Relaxed structures from a DFT study of a vacancy of O in HfZrO4 (Pc)

They can include metastable forms and reference structures, such as a clean host or a free molecule. Learned potentials proposed many of the starting structures, and made any amorphous part.

A periodic cell (Hf24O95Zr24), relaxed in DD-r2SCAN (20.5% exact exchange):
143
Lattice="-5.2573 -10.0683 5.0593 -5.2122 5.0342 -10.1186 5.2723 -5.0342 -10.1186" pbc="T T T"
Zr -0.106 -1.176 -17.713
O -1.35 -4.842 -16.432
O -1.347 0.19 -16.446
O -0.67 -2.178 -15.891
Hf -2.396 -6.202 -15.173
Hf 0.224 -3.857 -15.175
Hf -2.4 -1.172 -15.18
O -3.776 -5.218 -13.914
O -1.145 -4.853 -13.913
O -3.788 -0.2 -13.919
O -1.169 0.19 -13.916
O -4.515 -7.907 -13.374
O -1.89 -7.194 -13.361
O -4.517 -2.877 -13.358
O 0.715 -2.86 -13.362
O -1.896 -2.16 -13.365
Zr -2.744 -8.889 -12.647
Zr -5.358 -6.215 -12.641
Zr -0.115 -6.216 -12.635
Zr -2.739 -3.851 -12.639
Zr 2.488 -3.835 -12.632
Zr -0.125 -1.172 -12.637
Zr -2.747 1.177 -12.642
O -3.988 -10.253 -11.378
O -1.364 -9.873 -11.375
O -3.988 -5.219 -11.372
O 1.253 -5.22 -11.374
O -1.368 -4.846 -11.372
O 3.892 -4.847 -11.446
O -3.989 -0.188 -11.373
O -1.368 0.19 -11.359
O -3.309 -7.885 -10.83
O -5.926 -7.213 -10.82
O -0.686 -7.213 -10.825
O -3.307 -2.851 -10.82
O 1.939 -2.855 -10.8
O -5.929 -2.18 -10.823
O -0.688 -2.18 -10.82
O -3.305 2.179 -10.824
Hf -2.414 -11.235 -10.122
Hf -5.038 -8.9 -10.116
Hf 0.201 -8.9 -10.114
Hf -2.422 -6.204 -10.114
Hf 2.835 -6.203 -10.138
Hf -5.042 -3.864 -10.112
Hf 0.198 -3.867 -10.112
Hf -2.421 -1.169 -10.104
Hf -5.042 1.18 -10.117
O -3.8 -10.256 -8.855
O -1.183 -9.887 -8.855
O -3.805 -5.222 -8.855
O 1.439 -5.225 -8.862
O -6.431 -4.847 -8.857
O -1.183 -4.848 -8.855
O 4.058 -4.843 -8.888
O -3.801 -0.183 -8.852
O -6.426 0.189 -8.858
O -1.179 0.189 -8.821
O -1.893 -12.255 -8.336
O -4.531 -7.909 -8.304
O 0.709 -7.915 -8.303
O -7.156 -7.192 -8.301
O -1.91 -7.198 -8.306
O 3.328 -7.187 -8.305
O -4.533 -2.874 -8.3
O 0.709 -2.873 -8.302
O -7.16 -2.157 -8.299
O -1.913 -2.158 -8.294
O -4.527 2.158 -8.298
Zr -0.132 -11.249 -7.581
Zr -2.757 -8.891 -7.58
Zr 2.488 -8.888 -7.585
Zr -5.38 -6.214 -7.584
Zr -0.134 -6.216 -7.585
Zr -7.999 -3.857 -7.584
Zr -2.756 -3.857 -7.577
Zr 2.487 -3.86 -7.594
Zr -5.376 -1.174 -7.582
Zr -0.129 -1.191 -7.569
Zr -2.759 1.182 -7.57
O -4.004 -10.258 -6.309
O 1.241 -10.256 -6.314
O -1.382 -9.885 -6.315
O -9.229 -5.219 -6.315
O -4.002 -5.23 -6.314
O 1.246 -5.227 -6.32
O -1.38 -4.858 -6.317
O -6.619 -4.844 -6.316
O -4.003 -0.188 -6.313
O -1.38 0.21 -6.228
O -0.705 -12.249 -5.768
O -3.322 -7.893 -5.76
O 1.922 -7.889 -5.765
O -5.941 -7.215 -5.763
O -0.7 -7.218 -5.763
O -3.312 -2.872 -5.756
O 1.923 -2.857 -5.774
O -8.558 -2.848 -5.767
O -5.936 -2.178 -5.765
O -0.701 -2.198 -5.778
O -3.328 2.192 -5.773
Hf 0.195 -13.933 -5.074
Hf 0.19 -8.899 -5.054
Hf -7.677 -6.204 -5.059
Hf -2.435 -6.206 -5.054
Hf -5.053 -3.866 -5.058
Hf 0.195 -3.873 -5.06
Hf -2.433 -11.233 -5.045
Hf -5.057 -8.899 -5.045
Hf -2.422 -1.181 -5.039
O -3.815 -10.252 -3.79
O -1.191 -9.883 -3.795
O -9.062 -5.222 -3.8
O -3.816 -5.216 -3.796
O -6.439 -4.845 -3.797
O -1.199 -4.842 -3.798
O -3.763 -0.153 -3.801
O -4.534 -2.86 -3.253
O 0.703 -2.893 -3.257
O -1.924 -12.226 -3.235
O -4.542 -7.904 -3.241
O -7.169 -7.195 -3.242
O -1.926 -7.193 -3.238
O -1.917 -2.131 -3.234
Zr -0.133 -1.167 -2.564
Zr -2.773 -8.887 -2.513
Zr -5.394 -6.212 -2.522
Zr -0.149 -6.211 -2.524
Zr -2.766 -3.851 -2.526
O -4.021 -10.258 -1.251
O -1.397 -9.883 -1.254
O -4.014 -5.219 -1.258
O -1.397 -4.844 -1.258
O -3.339 -7.9 -0.685
O -5.954 -7.209 -0.708
O -3.342 -2.851 -0.711
O -0.72 -2.177 -0.688
Hf -2.45 -11.242 0.001
Hf -5.087 -8.913 0.016
Hf -2.449 -6.205 0.003
O -3.85 -10.257 1.258
O -3.836 -5.229 1.261
O -4.59 -7.937 1.838

A periodic cell (Hf24O95Zr24, charge +2), relaxed in r2SCAN:
143
Lattice="-5.2808 -10.1022 5.078 -5.2348 5.0511 -10.1561 5.2962 -5.0511 -10.1561" pbc="T T T"
Zr -0.072 -1.179 -17.778
O -1.375 -4.877 -16.478
O -1.355 0.167 -16.511
O -0.678 -2.229 -16.01
Hf -2.403 -1.215 -15.278
Hf -2.425 -6.23 -15.222
Hf 0.214 -3.893 -15.234
O -3.802 -5.226 -13.964
O -1.166 -4.862 -13.965
O -3.781 -0.242 -13.98
O -1.154 0.159 -14.007
O -1.88 -2.18 -13.455
O -4.544 -7.904 -13.422
O -1.905 -7.199 -13.403
O -4.545 -2.87 -13.428
O 0.748 -2.89 -13.438
Zr -2.663 1.098 -12.862
Zr -5.386 -6.216 -12.689
Zr -0.111 -6.221 -12.69
Zr -2.754 -3.856 -12.703
Zr 2.531 -3.883 -12.69
Zr -0.096 -1.215 -12.687
Zr -2.754 -8.855 -12.628
O -1.4 0.172 -11.451
O -4.019 -10.273 -11.395
O -1.385 -9.917 -11.405
O -3.999 -5.207 -11.405
O 1.277 -5.243 -11.415
O 3.938 -4.887 -11.418
O -1.369 -4.836 -11.405
O -3.982 0.153 -11.396
O -5.956 -7.235 -10.883
O -0.692 -7.241 -10.876
O 1.941 -2.86 -10.882
O -3.374 -2.757 -10.931
O -0.69 -2.187 -10.858
O -3.334 -7.884 -10.847
O -5.937 -2.152 -10.829
Hf -2.437 -11.274 -10.153
Hf -5.06 -8.914 -10.162
Hf 2.864 -6.229 -10.154
Hf 0.218 -3.879 -10.154
Hf 0.197 -8.919 -10.143
Hf -2.414 -6.201 -10.148
Hf -5.065 -3.873 -10.15
Hf -2.427 -1.157 -10.144
Hf -5.249 1.097 -10.065
O -3.812 -10.287 -8.883
O -1.185 -9.91 -8.884
O 1.486 -5.252 -8.894
O -3.81 -5.237 -8.887
O -6.441 -4.886 -8.883
O -1.169 -4.863 -8.879
O 4.116 -4.887 -8.89
O -3.862 -0.203 -8.888
O -1.207 0.209 -8.902
O -6.496 0.134 -8.835
O -4.418 2.262 -8.567
O 3.424 -7.291 -8.395
O -7.178 -7.234 -8.372
O -1.923 -2.165 -8.355
O -1.92 -12.281 -8.349
O -4.572 -7.939 -8.331
O 0.725 -7.928 -8.34
O -1.922 -7.218 -8.344
O -4.546 -2.906 -8.328
O 0.716 -2.892 -8.334
O -7.181 -2.211 -8.331
Zr -0.148 -11.297 -7.614
Zr -2.772 -8.915 -7.613
Zr 2.472 -8.935 -7.597
Zr -5.406 -6.236 -7.615
Zr -0.135 -6.24 -7.605
Zr -8.029 -3.89 -7.615
Zr -2.752 -3.88 -7.613
Zr 2.506 -3.868 -7.61
Zr -5.396 -1.233 -7.575
Zr -0.134 -1.188 -7.626
Zr -2.766 1.186 -7.623
O -4.039 -10.282 -6.333
O 1.226 -10.311 -6.323
O -1.412 -9.923 -6.33
O -9.196 -5.379 -6.29
O -4.017 -5.258 -6.323
O 1.236 -5.244 -6.335
O -1.39 -4.86 -6.312
O -6.582 -4.815 -6.315
O -4.021 -0.171 -6.345
O -1.385 0.191 -6.348
O -3.364 2.22 -5.857
O -0.706 -12.31 -5.782
O -3.419 -7.868 -5.799
O 1.904 -7.92 -5.808
O -6.253 -7.345 -5.839
O -0.738 -7.265 -5.803
O -8.586 -2.907 -5.782
O 1.945 -2.887 -5.768
O -3.325 -2.845 -5.807
O -5.957 -2.176 -5.753
O -0.688 -2.191 -5.792
Hf 0.206 -13.981 -5.07
Hf -2.451 -11.287 -5.075
Hf -5.096 -8.929 -5.093
Hf 0.17 -8.937 -5.074
Hf -2.436 -6.227 -5.06
Hf 0.188 -3.878 -5.073
Hf -5.013 -3.845 -5.075
Hf -2.427 -1.162 -5.081
Hf -7.603 -6.022 -4.956
O -3.857 -10.291 -3.826
O -1.214 -9.91 -3.809
O -9.067 -5.17 -3.758
O -3.81 -5.228 -3.794
O -1.164 -4.866 -3.777
O -6.432 -4.827 -3.796
O -3.817 -0.19 -3.819
O -1.195 0.184 -3.82
O -1.943 -12.264 -3.256
O -4.563 -7.92 -3.293
O -7.167 -7.199 -3.263
O -4.545 -2.868 -3.252
O -1.899 -2.183 -3.281
O -1.91 -7.214 -3.239
O 0.774 -2.891 -3.24
Zr -2.79 -8.931 -2.554
Zr -0.13 -1.202 -2.562
Zr -5.386 -6.249 -2.488
Zr -0.143 -6.238 -2.5
Zr -2.775 -3.86 -2.522
O -4.033 -10.302 -1.267
O -1.403 -9.885 -1.251
O -4.054 -5.231 -1.232
O -1.462 -4.903 -1.225
O -0.63 -2.241 -0.761
O -3.368 -7.918 -0.736
O -5.985 -7.25 -0.698
O -3.327 -2.859 -0.7
Hf -2.458 -11.277 -0.016
Hf -5.095 -8.944 0.001
Hf -2.507 -6.267 0.02
O -3.843 -10.296 1.265
O -3.861 -5.255 1.285
O -4.575 -7.953 1.828

A periodic cell (Hf24O95Zr24, charge +1, net moment 1 μB), relaxed in r2SCAN:
143
Lattice="-5.2808 -10.1022 5.078 -5.2348 5.0511 -10.1561 5.2962 -5.0511 -10.1561" pbc="T T T"
Zr -0.111 -1.207 -17.795
O -1.359 -4.861 -16.493
O -1.362 0.187 -16.503
O -0.677 -2.188 -15.953
Hf -2.41 -6.222 -15.232
Hf 0.225 -3.871 -15.238
Hf -2.417 -1.185 -15.232
O -3.792 -5.241 -13.958
O -1.161 -4.852 -13.964
O -3.787 -0.185 -13.97
O -1.14 0.208 -13.97
O -4.543 -7.949 -13.399
O -1.908 -7.218 -13.41
O -4.53 -2.88 -13.414
O 0.746 -2.838 -13.442
O -1.903 -2.153 -13.413
Zr -2.747 -8.922 -12.693
Zr -5.377 -6.235 -12.687
Zr -0.123 -6.226 -12.688
Zr -2.745 -3.863 -12.687
Zr 2.516 -3.864 -12.689
Zr -0.118 -1.172 -12.682
Zr -2.747 1.182 -12.693
O -4.013 -10.321 -11.427
O -1.386 -9.913 -11.4
O -4.006 -5.236 -11.407
O 1.252 -5.235 -11.417
O -1.378 -4.864 -11.412
O 3.889 -4.864 -11.417
O -4.002 -0.191 -11.417
O -1.371 0.191 -11.413
O -5.939 -7.238 -10.85
O -0.707 -7.246 -10.858
O -3.323 -2.867 -10.851
O 1.937 -2.87 -10.855
O -5.958 -2.195 -10.869
O -0.69 -2.192 -10.875
O -3.318 2.192 -10.875
O -3.354 -7.925 -10.846
Hf -5.099 -8.984 -10.249
Hf 0.203 -8.927 -10.152
Hf -2.449 -6.237 -10.163
Hf 2.832 -6.224 -10.161
Hf -5.068 -3.874 -10.158
Hf 0.19 -3.885 -10.155
Hf -2.428 -1.176 -10.152
Hf -5.061 1.167 -10.161
Hf -2.431 -11.27 -10.139
O -3.819 -10.125 -8.891
O -1.157 -9.925 -8.873
O -3.861 -5.299 -8.87
O 1.433 -5.25 -8.895
O -1.209 -4.875 -8.889
O 4.075 -4.867 -8.894
O -6.472 -4.837 -8.88
O -3.814 -0.197 -8.89
O -6.443 0.19 -8.89
O -1.18 0.186 -8.89
O -7.084 -7.252 -8.356
O -1.94 -12.239 -8.316
O 0.69 -7.938 -8.328
O -1.996 -7.23 -8.338
O 3.335 -7.221 -8.341
O -4.556 -2.902 -8.334
O 0.705 -2.89 -8.34
O -7.189 -2.159 -8.332
O -1.921 -2.172 -8.335
O -4.548 2.159 -8.348
Zr -0.116 -11.298 -7.605
Zr -2.682 -8.95 -7.556
Zr 2.497 -8.924 -7.613
Zr -0.148 -6.234 -7.613
Zr -5.433 -6.147 -7.581
Zr -8.048 -3.856 -7.616
Zr -2.774 -3.869 -7.611
Zr 2.479 -3.875 -7.628
Zr -5.399 -1.183 -7.614
Zr -0.134 -1.183 -7.613
Zr -2.764 1.178 -7.613
O -4.008 -10.293 -6.334
O 1.244 -10.289 -6.326
O -1.375 -9.932 -6.311
O -9.287 -5.238 -6.333
O -4.026 -5.219 -6.315
O 1.232 -5.247 -6.341
O -6.652 -4.867 -6.338
O -1.396 -4.866 -6.332
O -4.022 -0.184 -6.335
O -1.386 0.19 -6.336
O -0.705 -12.303 -5.779
O -3.363 -7.887 -5.832
O 1.926 -7.91 -5.781
O -0.727 -7.266 -5.808
O -5.969 -7.242 -5.804
O -8.605 -2.857 -5.785
O -3.332 -2.851 -5.786
O 1.938 -2.868 -5.791
O -5.969 -2.188 -5.782
O -0.699 -2.187 -5.783
O -3.332 2.197 -5.788
Hf 0.189 -13.986 -5.072
Hf -2.445 -11.301 -5.056
Hf -5.078 -8.927 -5.08
Hf 0.198 -8.927 -5.061
Hf -7.712 -6.234 -5.067
Hf -2.446 -6.217 -5.071
Hf -5.067 -3.855 -5.053
Hf 0.194 -3.872 -5.077
Hf -2.441 -1.168 -5.073
O -3.828 -10.288 -3.812
O -1.191 -9.918 -3.801
O -9.094 -5.243 -3.811
O -3.821 -5.233 -3.798
O -6.459 -4.862 -3.807
O -1.186 -4.861 -3.811
O -3.829 -0.175 -3.808
O -1.196 0.2 -3.81
O -4.563 -7.929 -3.27
O -7.196 -7.223 -3.264
O -1.93 -7.224 -3.272
O -4.563 -2.875 -3.252
O 0.728 -2.872 -3.266
O -1.927 -2.165 -3.259
O -1.937 -12.273 -3.246
Zr -2.78 -8.921 -2.533
Zr -5.413 -6.236 -2.528
Zr -0.148 -6.232 -2.536
Zr -2.777 -3.864 -2.527
Zr -0.148 -1.179 -2.535
O -4.035 -10.295 -1.258
O -4.042 -5.238 -1.251
O -1.404 -4.866 -1.257
O -1.406 -9.922 -1.249
O -3.357 -7.909 -0.711
O -5.995 -7.237 -0.697
O -3.359 -2.859 -0.704
O -0.721 -2.194 -0.709
Hf -2.454 -11.283 -0.001
Hf -5.092 -8.934 -0.008
Hf -2.461 -6.224 0.003
O -3.84 -10.304 1.27
O -3.838 -5.241 1.273
O -4.59 -7.943 1.815

A periodic cell (Hf24O95Zr24), relaxed in r2SCAN:
143
Lattice="-5.2808 -10.1022 5.078 -5.2348 5.0511 -10.1561 5.2962 -5.0511 -10.1561" pbc="T T T"
Zr -0.105 -1.179 -17.783
O -1.358 -4.858 -16.49
O -1.355 0.192 -16.504
O -0.672 -2.188 -15.948
Hf -2.405 -6.223 -15.232
Hf 0.226 -3.869 -15.234
Hf -2.409 -1.176 -15.239
O -3.787 -5.238 -13.965
O -1.144 -4.867 -13.965
O -3.799 -0.204 -13.97
O -1.169 0.193 -13.967
O -4.538 -7.936 -13.425
O -1.902 -7.216 -13.411
O -4.541 -2.889 -13.408
O 0.714 -2.871 -13.413
O -1.908 -2.165 -13.415
Zr -2.754 -8.919 -12.697
Zr -5.38 -6.236 -12.69
Zr -0.114 -6.236 -12.685
Zr -2.749 -3.864 -12.688
Zr 2.5 -3.846 -12.681
Zr -0.124 -1.176 -12.686
Zr -2.758 1.18 -12.691
O 3.908 -4.863 -11.489
O -4.008 -10.288 -11.418
O -1.373 -9.905 -11.415
O -4.009 -5.237 -11.411
O 1.256 -5.238 -11.413
O -1.377 -4.862 -11.411
O -4.009 -0.19 -11.412
O -1.377 0.191 -11.396
O -3.324 -7.909 -10.868
O -5.952 -7.239 -10.857
O -0.688 -7.24 -10.863
O -3.321 -2.858 -10.858
O -5.955 -2.19 -10.861
O -0.69 -2.19 -10.857
O -3.319 2.189 -10.862
O 1.949 -2.863 -10.834
Hf -2.423 -11.272 -10.163
Hf -5.059 -8.93 -10.156
Hf 0.204 -8.93 -10.155
Hf -2.431 -6.225 -10.154
Hf 2.851 -6.223 -10.18
Hf -5.063 -3.876 -10.153
Hf 0.201 -3.88 -10.153
Hf -5.062 1.183 -10.156
Hf -2.43 -1.174 -10.143
O -3.811 -10.293 -8.888
O -1.183 -9.917 -8.888
O -3.818 -5.242 -8.888
O 1.45 -5.246 -8.895
O -6.456 -4.86 -8.89
O -1.183 -4.861 -8.887
O 4.081 -4.856 -8.923
O -3.813 -0.186 -8.884
O -6.449 0.192 -8.89
O -1.178 0.192 -8.85
O -1.904 -12.294 -8.37
O -4.555 -7.939 -8.335
O 0.709 -7.944 -8.334
O -7.192 -7.214 -8.332
O -1.922 -7.219 -8.337
O 3.339 -7.209 -8.337
O -4.557 -2.886 -8.331
O 0.707 -2.885 -8.332
O -7.197 -2.162 -8.33
O -1.925 -2.162 -8.322
O -4.55 2.163 -8.328
Zr -0.131 -11.286 -7.611
Zr -2.768 -8.921 -7.611
Zr 2.5 -8.917 -7.616
Zr -5.403 -6.235 -7.615
Zr -0.133 -6.237 -7.616
Zr -8.034 -3.871 -7.616
Zr -2.768 -3.871 -7.608
Zr 2.499 -3.874 -7.625
Zr -5.399 -1.178 -7.613
Zr -0.128 -1.195 -7.598
Zr -2.77 1.186 -7.599
O -4.024 -10.293 -6.329
O 1.244 -10.291 -6.334
O -1.39 -9.918 -6.336
O -9.272 -5.238 -6.335
O -4.023 -5.249 -6.335
O 1.249 -5.245 -6.34
O -6.651 -4.86 -6.337
O -1.388 -4.873 -6.337
O -4.024 -0.189 -6.334
O -1.389 0.213 -6.241
O -0.708 -12.293 -5.787
O -3.337 -7.917 -5.779
O 1.931 -7.913 -5.784
O -5.967 -7.242 -5.781
O -0.703 -7.245 -5.783
O -8.595 -2.856 -5.787
O -3.326 -2.88 -5.776
O 1.932 -2.864 -5.792
O -5.962 -2.188 -5.784
O -0.702 -2.206 -5.794
O -3.343 2.202 -5.792
Hf 0.198 -13.979 -5.097
Hf -2.442 -11.271 -5.066
Hf -5.078 -8.929 -5.066
Hf 0.193 -8.929 -5.075
Hf -7.709 -6.225 -5.081
Hf -2.445 -6.227 -5.075
Hf -5.074 -3.879 -5.08
Hf 0.197 -3.886 -5.081
Hf -2.432 -1.186 -5.059
O -3.827 -10.29 -3.803
O -1.191 -9.914 -3.809
O -9.098 -5.242 -3.814
O -3.828 -5.236 -3.81
O -6.462 -4.859 -3.812
O -1.199 -4.856 -3.812
O -3.774 -0.156 -3.816
O -4.566 -7.932 -3.253
O -7.204 -7.216 -3.254
O -1.939 -7.214 -3.25
O -4.557 -2.871 -3.267
O 0.702 -2.907 -3.268
O -1.937 -12.264 -3.247
O -1.928 -2.135 -3.246
Zr -0.131 -1.172 -2.576
Zr -2.783 -8.917 -2.526
Zr -5.416 -6.232 -2.535
Zr -0.148 -6.232 -2.536
Zr -2.776 -3.864 -2.538
O -4.041 -10.292 -1.253
O -1.406 -9.915 -1.256
O -4.034 -5.236 -1.26
O -1.405 -4.86 -1.259
O -3.353 -7.924 -0.684
O -5.98 -7.234 -0.709
O -3.357 -2.857 -0.712
O -0.723 -2.187 -0.687
Hf -2.46 -11.28 -0.002
Hf -5.107 -8.941 0.011
Hf -2.458 -6.225 0
O -3.865 -10.296 1.262
O -3.848 -5.25 1.266
O -4.618 -7.969 1.846
